Relaxed structures from a DFT study of the B20 CoSi(001) / 28.6 O atoms per nm² / B20 CoSi(001) junction

They can include metastable forms and reference structures, such as a clean host or a free molecule. Learned potentials proposed many of the starting structures, and made any amorphous part.

One of the parted halves (Co42O21Si49), relaxed in r2SCAN with the first 32 atoms held:
112
Lattice="8.7648 0 0 0 8.7648 0 0 0 41" pbc="T T F"
Si 0.047 0.868 6.547
Si 4.429 0.868 6.547
Co 0.915 3.106 6.5
Co 5.297 3.106 6.5
Si 0.047 5.25 6.547
Si 4.429 5.25 6.547
Co 0.915 7.488 6.5
Co 5.297 7.488 6.5
Co 2.191 0.915 7.415
Co 6.574 0.915 7.415
Si 3.059 3.059 7.368
Si 7.441 3.059 7.368
Co 2.191 5.297 7.415
Co 6.574 5.297 7.415
Si 3.059 7.441 7.368
Si 7.441 7.441 7.368
Co 0 0 8.691
Co 4.382 0 8.691
Si 0.868 2.238 8.738
Si 5.25 2.238 8.738
Co 0 4.382 8.691
Co 4.382 4.382 8.691
Si 0.868 6.621 8.738
Si 5.25 6.621 8.738
Si 2.238 0.047 9.559
Si 6.621 0.047 9.559
Co 3.106 2.191 9.606
Co 7.488 2.191 9.606
Si 2.238 4.429 9.559
Si 6.621 4.429 9.559
Co 3.106 6.574 9.606
Co 7.488 6.574 9.606
Si 0.044 0.849 10.942
Si 4.425 0.865 10.945
Co 0.919 3.091 10.891
Co 5.304 3.095 10.891
Si 4.44 5.249 10.922
Si 0.048 5.253 10.924
Co 0.923 7.478 10.906
Co 5.299 7.481 10.905
Si 7.455 3.046 11.731
Co 2.185 0.88 11.787
Co 6.577 0.925 11.771
Si 3.057 3.037 11.757
Co 2.195 5.317 11.754
Co 6.58 5.323 11.769
Si 3.076 7.413 11.775
Si 7.432 7.443 11.774
Co 4.402 4.366 13.03
Co 8.74 4.382 13.046
Si 0.863 2.207 13.148
Co 8.749 8.721 13.096
Co 4.368 8.756 13.081
Si 5.229 2.231 13.202
Si 0.84 6.556 13.195
Si 5.257 6.611 13.25
Si 6.566 4.3 13.789
Si 2.239 4.438 13.79
Si 6.528 0.078 13.87
Si 2.219 8.609 13.873
Co 3.018 2.148 13.955
Co 7.499 2.176 13.991
Co 3.155 6.523 14.103
Co 7.426 6.602 14.051
Co 1.092 3.281 15.211
Co 1.029 1.014 15.312
Co 5.454 5.462 15.302
Co 4.983 1.451 15.38
Co 0.762 7.258 15.384
Co 7.737 4.396 15.626
Co 5.398 7.804 15.554
Co 3.356 4.317 15.667
Co 7.665 0.131 15.791
Co 3.102 8.499 15.928
Si 8.036 2.294 16.209
Si 2.882 2.12 16.328
Si 1.237 5.202 16.356
Si 7.231 6.64 16.376
Si 5.563 3.535 16.482
Si 3.864 6.387 16.65
Si 5.942 0.524 17.139
Si 1.113 8.586 17.132
O 2.831 1.993 17.955
O 5.555 3.288 18.028
O 7.622 6.445 17.96
O 4.101 6.242 18.266
Si 0.103 5.489 18.47
O 0.665 0.183 18.642
O 5.956 0.563 18.743
O 8.166 4.309 19.338
O 1.251 6.236 19.344
Si 2.957 2.514 19.471
O 3.157 4.088 19.492
Si 4.153 5.352 19.63
O 5.631 5.011 20.115
Si 0.947 0.617 20.208
Si 5.64 1.309 20.171
O 1.573 2.097 20.206
O 4.104 1.72 20.261
Si 6.937 4.111 20.393
O 6.593 2.552 20.518
O 7.704 6.946 20.574
O 3.46 6.216 20.818
Si 1.925 6.673 20.766
O 1.952 8.287 20.825
O 8.399 0.633 21.139
O 5.888 0.156 21.302
Si 7.323 8.245 21.511
O 7.503 4.642 21.858
Si 8.172 6.102 21.935
O 1.029 6.03 21.967
O 7.587 7.339 22.882

One of the parted halves (Co44OSi37), relaxed in r2SCAN with the first 32 atoms held:
82
Lattice="8.7648 0 0 0 8.7648 0 0 0 41" pbc="T T F"
Co 3.575 1.591 30.763
Co 7.957 1.591 30.763
Si 0.06 3.829 30.81
Si 4.442 3.829 30.81
Co 3.575 5.973 30.763
Co 7.957 5.973 30.763
Si 0.06 8.211 30.81
Si 4.442 8.211 30.81
Si 1.431 1.638 31.63
Si 5.813 1.638 31.63
Si 1.431 6.02 31.63
Si 5.813 6.02 31.63
Co 2.298 3.782 31.677
Co 6.681 3.782 31.677
Co 2.298 8.164 31.677
Co 6.681 8.164 31.677
Co 0.107 0.314 32.954
Co 4.49 0.314 32.954
Si 3.622 2.458 33.001
Si 8.004 2.458 33.001
Co 0.107 4.696 32.954
Co 4.49 4.696 32.954
Si 3.622 6.841 33.001
Si 8.004 6.841 33.001
Si 2.251 0.267 33.821
Si 6.634 0.267 33.821
Si 2.251 4.649 33.821
Si 6.634 4.649 33.821
Co 1.384 2.505 33.868
Co 5.766 2.505 33.868
Co 1.384 6.888 33.868
Co 5.766 6.888 33.868
O 7.804 3.823 22.882
Co 6.042 4.05 23.207
Co 8.75 2.78 24.127
Si 3.545 0.5 24.242
Si 3.719 5.038 24.237
Co 7.92 5.02 24.203
Si 7.85 0.744 24.274
Co 4.378 2.751 24.27
Si 0.394 6.889 24.278
Co 4.815 7.23 24.369
Co 2.5 7.228 24.785
Co 7.089 7.449 24.833
Si 2.205 2.799 24.858
Co 1.305 0.645 25.001
Co 5.687 0.665 25.059
Co 6.553 2.89 25.057
Co 1.506 4.959 25.056
Co 5.83 5.278 25.205
Si 8.719 3.771 26.249
Co 3.558 1.569 26.378
Si 4.507 3.733 26.379
Co 3.63 5.911 26.429
Si 4.452 8.09 26.419
Co 7.991 1.55 26.458
Co 8.006 5.982 26.456
Si 0.083 8.144 26.479
Si 5.797 1.624 27.147
Si 1.452 5.984 27.114
Si 1.402 1.606 27.158
Co 2.283 3.709 27.26
Co 6.685 3.757 27.349
Si 5.809 6.037 27.281
Co 2.299 8.116 27.29
Co 6.681 8.138 27.33
Co 0.119 4.69 28.549
Co 0.111 0.314 28.603
Co 4.486 0.31 28.57
Si 3.624 2.447 28.591
Si 8.022 2.459 28.62
Co 4.476 4.672 28.591
Si 3.62 6.825 28.619
Si 8.024 6.835 28.637
Si 2.257 0.264 29.419
Si 6.626 0.278 29.432
Si 2.246 4.644 29.404
Si 6.633 4.649 29.44
Co 1.381 2.507 29.477
Co 5.751 2.497 29.481
Co 1.387 6.882 29.485
Co 5.761 6.89 29.492

One of the parted halves (Co42O22Si49, net moment 1.1 μB), relaxed in r2SCAN with the first 32 atoms held:
113
Lattice="8.7648 0 0 0 8.7648 0 0 0 41" pbc="T T F"
Si 0.047 0.868 6.547
Si 4.429 0.868 6.547
Co 0.915 3.106 6.5
Co 5.297 3.106 6.5
Si 0.047 5.25 6.547
Si 4.429 5.25 6.547
Co 0.915 7.488 6.5
Co 5.297 7.488 6.5
Co 2.191 0.915 7.415
Co 6.574 0.915 7.415
Si 3.059 3.059 7.368
Si 7.441 3.059 7.368
Co 2.191 5.297 7.415
Co 6.574 5.297 7.415
Si 3.059 7.441 7.368
Si 7.441 7.441 7.368
Co 0 0 8.691
Co 4.382 0 8.691
Si 0.868 2.238 8.738
Si 5.25 2.238 8.738
Co 0 4.382 8.691
Co 4.382 4.382 8.691
Si 0.868 6.621 8.738
Si 5.25 6.621 8.738
Si 2.238 0.047 9.559
Si 6.621 0.047 9.559
Co 3.106 2.191 9.606
Co 7.488 2.191 9.606
Si 2.238 4.429 9.559
Si 6.621 4.429 9.559
Co 3.106 6.574 9.606
Co 7.488 6.574 9.606
Co 0.924 3.089 10.895
Co 5.306 3.107 10.896
Si 0.045 5.255 10.929
Si 4.452 5.263 10.931
Co 0.945 7.496 10.921
Co 5.306 7.489 10.904
Si 0.041 0.857 10.954
Si 4.435 0.878 10.956
Si 3.069 3.051 11.747
Si 7.454 3.054 11.733
Co 2.19 5.331 11.742
Co 2.188 0.876 11.818
Co 6.58 0.929 11.786
Co 6.592 5.331 11.784
Si 3.089 7.417 11.793
Si 7.429 7.45 11.789
Co 4.416 4.39 13.037
Si 0.857 2.193 13.132
Co 8.746 4.38 13.066
Co 8.764 8.707 13.117
Co 4.368 8.758 13.097
Si 5.249 2.247 13.238
Si 0.863 6.565 13.222
Si 5.284 6.621 13.268
Si 6.558 4.32 13.82
Si 2.274 4.472 13.782
Si 6.517 0.088 13.899
Co 3.051 2.154 13.94
Si 2.246 8.631 13.941
Co 7.5 2.192 13.987
Co 3.18 6.564 14.127
Co 7.452 6.631 14.093
Co 1.101 3.266 15.131
Co 1.006 1.027 15.345
Co 5.482 5.503 15.39
Co 4.96 1.511 15.472
Co 0.784 7.192 15.46
Co 3.469 4.229 15.623
Co 5.281 7.782 15.594
Co 7.783 4.404 15.664
Co 7.599 0.119 15.867
Co 2.977 8.344 16.121
Si 8.014 2.28 16.191
Si 1.438 5.159 16.288
Si 2.852 2.111 16.351
Si 7.259 6.709 16.451
Si 5.564 3.538 16.595
Si 3.844 6.251 16.789
Si 5.915 0.62 17.23
Si 0.787 8.603 17.183
O 0.838 4.669 17.746
O 2.721 2.021 17.979
O 7.567 6.302 18.013
O 5.598 3.382 18.153
O 3.99 6.199 18.425
O 0.524 0.155 18.741
O 5.926 0.663 18.842
Si 8.68 5.44 18.839
Si 2.791 2.509 19.512
O 1.037 6.306 19.597
O 3.028 4.07 19.652
O 7.957 4.334 19.74
Si 3.969 5.364 19.821
O 1.396 2.106 20.233
Si 0.772 0.628 20.295
Si 5.473 1.33 20.28
O 3.915 1.652 20.269
O 5.426 5.051 20.38
Si 6.697 4.144 20.737
O 6.311 2.594 20.818
O 7.506 6.919 20.754
O 3.256 6.238 20.991
Si 1.732 6.728 20.994
O 1.753 8.344 21.028
O 8.181 0.661 21.167
O 5.683 0.14 21.379
Si 7.132 8.273 21.614
O 7.255 4.711 22.197
O 0.833 6.085 22.201
Si 7.974 6.154 22.171
O 7.409 7.456 23.035

One of the parted halves (Co44Si37, net moment 17.7 μB), relaxed in r2SCAN with the first 32 atoms held:
81
Lattice="8.7648 0 0 0 8.7648 0 0 0 41" pbc="T T F"
Co 3.575 1.591 30.763
Co 7.957 1.591 30.763
Si 0.06 3.829 30.81
Si 4.442 3.829 30.81
Co 3.575 5.973 30.763
Co 7.957 5.973 30.763
Si 0.06 8.211 30.81
Si 4.442 8.211 30.81
Si 1.431 1.638 31.63
Si 5.813 1.638 31.63
Si 1.431 6.02 31.63
Si 5.813 6.02 31.63
Co 2.298 3.782 31.677
Co 6.681 3.782 31.677
Co 2.298 8.164 31.677
Co 6.681 8.164 31.677
Co 0.107 0.314 32.954
Co 4.49 0.314 32.954
Si 3.622 2.458 33.001
Si 8.004 2.458 33.001
Co 0.107 4.696 32.954
Co 4.49 4.696 32.954
Si 3.622 6.841 33.001
Si 8.004 6.841 33.001
Si 2.251 0.267 33.821
Si 6.634 0.267 33.821
Si 2.251 4.649 33.821
Si 6.634 4.649 33.821
Co 1.384 2.505 33.868
Co 5.766 2.505 33.868
Co 1.384 6.888 33.868
Co 5.766 6.888 33.868
Co 5.666 4.56 23.008
Si 3.537 0.598 24.149
Co 7.845 4.883 24.071
Si 7.872 0.612 24.235
Co 0.2 2.682 24.169
Si 3.609 5.031 24.209
Co 4.678 7.165 24.166
Co 4.564 2.786 24.282
Si 0.302 6.888 24.254
Co 6.904 7.284 24.71
Si 2.361 2.854 24.818
Co 6.782 2.924 24.811
Co 2.437 7.23 24.778
Co 1.346 0.651 25.002
Co 5.694 0.661 25.009
Co 1.411 4.955 25.003
Co 5.788 5.079 25.22
Si 8.753 3.744 26.307
Co 7.979 1.536 26.399
Co 3.56 1.583 26.363
Co 3.611 5.926 26.424
Co 8.018 5.976 26.405
Si 4.447 8.092 26.38
Si 4.465 3.725 26.454
Si 0.093 8.136 26.465
Si 5.785 1.627 27.124
Si 1.436 5.987 27.114
Si 1.389 1.611 27.165
Si 5.813 6.041 27.238
Co 2.259 3.718 27.27
Co 6.673 3.735 27.311
Co 2.296 8.132 27.28
Co 6.665 8.149 27.283
Co 0.105 0.309 28.595
Co 4.494 0.313 28.558
Si 3.618 2.446 28.599
Si 8.013 2.451 28.603
Co 0.12 4.69 28.552
Co 4.477 4.679 28.59
Si 3.619 6.836 28.605
Si 8.018 6.835 28.6
Si 2.258 0.267 29.407
Si 6.63 0.281 29.409
Si 2.248 4.658 29.403
Si 6.634 4.651 29.417
Co 1.379 2.516 29.471
Co 5.755 2.505 29.477
Co 1.382 6.889 29.479
Co 5.766 6.899 29.472
